Relaxed crystal structures

V2Au3P3 (P-6m2), relaxed in r2SCAN+rVV10:
{"group": "P-6m2", "cell": {"a": 3.027, "c": 15.632}, "sites": [["V", "2g", 0, 0, 0.3956], ["Au", "1c", "1/3", "2/3", 0], ["Au", "2i", "2/3", "1/3", 0.1448], ["P", "1f", "2/3", "1/3", 0.5], ["P", "2i", "2/3", "1/3", 0.2955]]}

VP (P-6m2), relaxed in r2SCAN+rVV10:
{"group": "P-6m2", "cell": {"a": 3.11, "c": 3.141}, "sites": [["V", "1a", 0, 0, 0], ["P", "1d", "1/3", "2/3", 0.5]]}

V2Au3P3 (R-3m), relaxed in r2SCAN+rVV10:
{"group": "R-3m", "cell": {"a": 3.038, "c": 93.167}, "sites": [["Au", "3a", 0, 0, 0], ["Au", "3b", 0, 0, 0.5], ["Au", "6c", 0, 0, 0.1189], ["Au", "6c", 0, 0, 0.1904], ["V", "6c", 0, 0, 0.291], ["V", "6c", 0, 0, 0.2567], ["P", "6c", 0, 0, 0.0253], ["P", "6c", 0, 0, 0.3928], ["P", "6c", 0, 0, 0.0935]]}

V2Au3P3 (C2/m), relaxed in r2SCAN+rVV10:
{"group": "C2/m", "cell": {"a": 8.463, "b": 3.158, "c": 89.495, "beta": 89.33}, "sites": [["V", "4i", 0.9237, 0, 0.0132], ["V", "4i", 0.6299, 0, 0.0344], ["V", "4i", 0.202, 0, 0.0764], ["V", "4i", 0.9082, 0, 0.0976], ["V", "4i", 0.7557, 0, 0.124], ["V", "4i", 0.4617, 0, 0.1453], ["V", "4i", 0.0342, 0, 0.1872], ["V", "4i", 0.7411, 0, 0.2084], ["V", "4i", 0.5891, 0, 0.2349], ["V", "4i", 0.2922, 0, 0.2557], ["P", "4i", 0.6417, 0, 0.0068], ["P", "4i", 0.3472, 0, 0.0313], ["P", "4i", 0.0468, 0, 0.0531], ["P", "4i", 0.7852, 0, 0.0577], ["P", "4i", 0.4847, 0, 0.0795], ["P", "4i", 0.1903, 0, 0.104], ["P", "4i", 0.4735, 0, 0.1177], ["P", "4i", 0.1789, 0, 0.1421], ["P", "4i", 0.8785, 0, 0.164], ["P", "4i", 0.617, 0, 0.1685], ["P", "4i", 0.3173, 0, 0.1903], ["P", "4i", 0.0232, 0, 0.2148], ["P", "4i", 0.3071, 0, 0.2283], ["P", "4i", 0.0137, 0, 0.2532], ["P", "4i", 0.708, 0, 0.2736], ["Au", "4i", 0.4427, 0, 0.2845], ["Au", "4i", 0.7169, 0, 0.3012], ["Au", "4i", -0.0057, 0, 0.316], ["Au", "4i", 0.2742, 0, 0.3305], ["Au", "4i", 0.555, 0, 0.3454], ["Au", "4i", 0.8357, 0, 0.36], ["Au", "4i", 0.1163, 0, 0.3748], ["Au", "4i", 0.3968, 0, 0.3895], ["Au", "4i", 0.6773, 0, 0.4042], ["Au", "4i", 0.9577, 0, 0.419], ["Au", "4i", 0.2381, 0, 0.4337], ["Au", "4i", 0.5184, 0, 0.4485], ["Au", "4i", 0.7988, 0, 0.4632], ["Au", "4i", 0.0792, 0, 0.4779], ["Au", "4i", 0.3597, 0, 0.4926]]}

V2Au3P3 (C2/m), relaxed in r2SCAN+rVV10:
{"group": "C2/m", "cell": {"a": 8.458, "b": 3.084, "c": 92.402, "beta": 89.71}, "sites": [["V", "4i", 0.9256, 0, 0.0127], ["V", "4i", 0.6304, 0, 0.0334], ["V", "4i", 0.3415, 0, 0.0562], ["V", "4i", 0.0534, 0, 0.0782], ["V", "4i", 0.7662, 0, 0.1005], ["V", "4i", 0.4821, 0, 0.1229], ["V", "4i", 0.0467, 0, 0.1636], ["V", "4i", 0.8961, 0, 0.1904], ["V", "4i", 0.4574, 0, 0.2311], ["V", "4i", 0.3064, 0, 0.2581], ["P", "4i", 0.6412, 0, 0.0068], ["P", "4i", 0.3476, 0, 0.0308], ["P", "4i", 0.0597, 0, 0.0522], ["P", "4i", 0.7708, 0, 0.0746], ["P", "4i", 0.4857, 0, 0.0967], ["P", "4i", 0.2009, 0, 0.1186], ["P", "4i", 0.8974, 0, 0.1412], ["P", "4i", 0.6368, 0, 0.1453], ["P", "4i", 0.3309, 0, 0.1704], ["P", "4i", 0.6122, 0, 0.1836], ["P", "4i", 0.3063, 0, 0.2087], ["P", "4i", 0.047, 0, 0.2128], ["P", "4i", 0.7407, 0, 0.2381], ["P", "4i", 0.0257, 0, 0.2509], ["P", "4i", 0.7035, 0, 0.275], ["Au", "4i", 0.4471, 0, 0.2859], ["Au", "4i", 0.7239, 0, 0.3023], ["Au", "4i", 1.0004, 0, 0.3171], ["Au", "4i", 0.2798, 0, 0.3315], ["Au", "4i", 0.5605, 0, 0.3463], ["Au", "4i", 0.8407, 0, 0.3608], ["Au", "4i", 0.1207, 0, 0.3755], ["Au", "4i", 0.4005, 0, 0.3901], ["Au", "4i", 0.6803, 0, 0.4048], ["Au", "4i", 0.9602, 0, 0.4194], ["Au", "4i", 0.2402, 0, 0.4341], ["Au", "4i", 0.5201, 0, 0.4487], ["Au", "4i", 0.8001, 0, 0.4634], ["Au", "4i", 0.08, 0, 0.478], ["Au", "4i", 0.36, 0, 0.4927]]}

V2Au3P3 (P21/m), relaxed in r2SCAN+rVV10:
{"group": "P2_1/m", "cell": {"a": 8.379, "b": 3.125, "c": 37.104, "beta": 91.68}, "sites": [["V", "2e", 0.0389, 0.25, 0.0507], ["V", "2e", 0.5389, 0.75, 0.051], ["V", "2e", 0.8995, 0.25, 0.1154], ["V", "2e", 0.4002, 0.75, 0.1158], ["V", "2e", 0.6116, 0.25, 0.1684], ["V", "2e", 0.112, 0.75, 0.1653], ["V", "2e", 0.3246, 0.25, 0.2246], ["V", "2e", 0.834, 0.75, 0.2232], ["P", "2e", 0.619, 0.25, 0.0051], ["P", "2e", 0.12, 0.75, 0.005], ["P", "2e", 0.3262, 0.25, 0.0671], ["P", "2e", 0.8266, 0.75, 0.0666], ["P", "2e", 0.6136, 0.25, 0.1003], ["P", "2e", 0.1146, 0.75, 0.0996], ["P", "2e", 0.3301, 0.25, 0.1604], ["P", "2e", 0.8262, 0.75, 0.1593], ["P", "2e", 0.0452, 0.25, 0.2103], ["P", "2e", 0.5505, 0.75, 0.215], ["P", "2e", 0.7439, 0.25, 0.2647], ["P", "2e", 0.1497, 0.75, 0.2556], ["Au", "2e", 0.5478, 0.25, 0.3079], ["Au", "2e", 0.8984, 0.25, 0.3185], ["Au", "2e", 0.2235, 0.25, 0.3067], ["Au", "2e", 0.0703, 0.75, 0.3682], ["Au", "2e", 0.3966, 0.75, 0.3622], ["Au", "2e", 0.7264, 0.75, 0.3684], ["Au", "2e", 0.241, 0.25, 0.4198], ["Au", "2e", 0.568, 0.25, 0.4195], ["Au", "2e", 0.9058, 0.25, 0.4207], ["Au", "2e", 0.0801, 0.75, 0.4735], ["Au", "2e", 0.4129, 0.75, 0.4732], ["Au", "2e", 0.7453, 0.75, 0.4733]]}

V2Au3P3 (P-62m), relaxed in r2SCAN+rVV10:
{"group": "P-62m", "cell": {"a": 6.957, "c": 2.985}, "sites": [["V", "2c", "1/3", "2/3", 0], ["P", "3g", 0.4191, 0, 0.5], ["Au", "3g", 0.7711, 0, 0.5]]}

V2Au3P3 (Pmmn), relaxed in r2SCAN+rVV10:
{"group": "Pmmn", "origin": 2, "cell": {"a": 3.106, "b": 3.213, "c": 121.515}, "sites": [["V", "2a", 0.25, 0.25, 0.0359], ["V", "2a", 0.25, 0.25, 0.1277], ["V", "2a", 0.25, 0.25, 0.2629], ["V", "2a", 0.25, 0.25, 0.8087], ["V", "2a", 0.25, 0.25, 0.9005], ["V", "2b", 0.25, 0.75, 0.0777], ["V", "2b", 0.25, 0.75, 0.213], ["V", "2b", 0.25, 0.75, 0.7587], ["V", "2b", 0.25, 0.75, 0.8505], ["V", "2b", 0.25, 0.75, 0.9859], ["Au", "2a", 0.25, 0.25, 0.3069], ["Au", "2a", 0.25, 0.25, 0.3355], ["Au", "2a", 0.25, 0.25, 0.3641], ["Au", "2a", 0.25, 0.25, 0.3928], ["Au", "2a", 0.25, 0.25, 0.4213], ["Au", "2a", 0.25, 0.25, 0.45], ["Au", "2a", 0.25, 0.25, 0.4786], ["Au", "2a", 0.25, 0.25, 0.5072], ["Au", "2a", 0.25, 0.25, 0.5358], ["Au", "2a", 0.25, 0.25, 0.5643], ["Au", "2a", 0.25, 0.25, 0.593], ["Au", "2a", 0.25, 0.25, 0.6216], ["Au", "2a", 0.25, 0.25, 0.6502], ["Au", "2a", 0.25, 0.25, 0.6788], ["Au", "2a", 0.25, 0.25, 0.7079], ["P", "2a", 0.25, 0.25, 0.1075], ["P", "2a", 0.25, 0.25, 0.1644], ["P", "2a", 0.25, 0.25, 0.1984], ["P", "2a", 0.25, 0.25, 0.7441], ["P", "2a", 0.25, 0.25, 0.8803], ["P", "2a", 0.25, 0.25, 0.9373], ["P", "2a", 0.25, 0.25, 0.9713], ["P", "2b", 0.25, 0.75, 0.0061], ["P", "2b", 0.25, 0.75, 0.1423], ["P", "2b", 0.25, 0.75, 0.1763], ["P", "2b", 0.25, 0.75, 0.2333], ["P", "2b", 0.25, 0.75, 0.7223], ["P", "2b", 0.25, 0.75, 0.7789], ["P", "2b", 0.25, 0.75, 0.9151], ["P", "2b", 0.25, 0.75, 0.9492]]}

V2P3 (Cmcm), relaxed in r2SCAN+rVV10:
{"group": "Cmcm", "cell": {"a": 3.13, "b": 27.502, "c": 3.209}, "sites": [["V", "4c", 0, 0.8124, 0.25], ["V", "4c", 0, 0.4077, 0.25], ["P", "4c", 0, 0.7227, 0.25], ["P", "4c", 0, 0.1232, 0.25], ["P", "4c", 0, 0.9737, 0.25]]}

V2Au3P3 (Pmmn), relaxed in r2SCAN+rVV10:
{"group": "Pmmn", "origin": 2, "cell": {"a": 3.167, "b": 3.178, "c": 48.244}, "sites": [["V", "2a", 0.25, 0.25, 0.0356], ["V", "2a", 0.25, 0.25, 0.8557], ["V", "2b", 0.25, 0.75, 0.1985], ["V", "2b", 0.25, 0.75, 0.9101], ["Au", "2a", 0.25, 0.25, 0.339], ["Au", "2a", 0.25, 0.25, 0.4106], ["Au", "2a", 0.25, 0.25, 0.4821], ["Au", "2a", 0.25, 0.25, 0.5536], ["Au", "2a", 0.25, 0.25, 0.6251], ["Au", "2a", 0.25, 0.25, 0.6977], ["P", "2a", 0.25, 0.25, 0.1266], ["P", "2a", 0.25, 0.25, 0.2357], ["P", "2a", 0.25, 0.25, 0.9842], ["P", "2b", 0.25, 0.75, 0.0721], ["P", "2b", 0.25, 0.75, 0.7344], ["P", "2b", 0.25, 0.75, 0.8189]]}

VP (I41md), relaxed in r2SCAN+rVV10:
{"group": "I4_1md", "cell": {"a": 3.15, "c": 10.557}, "sites": [["V", "4a", 0, 0, 0], ["P", "4a", 0, 0, 0.4179]]}
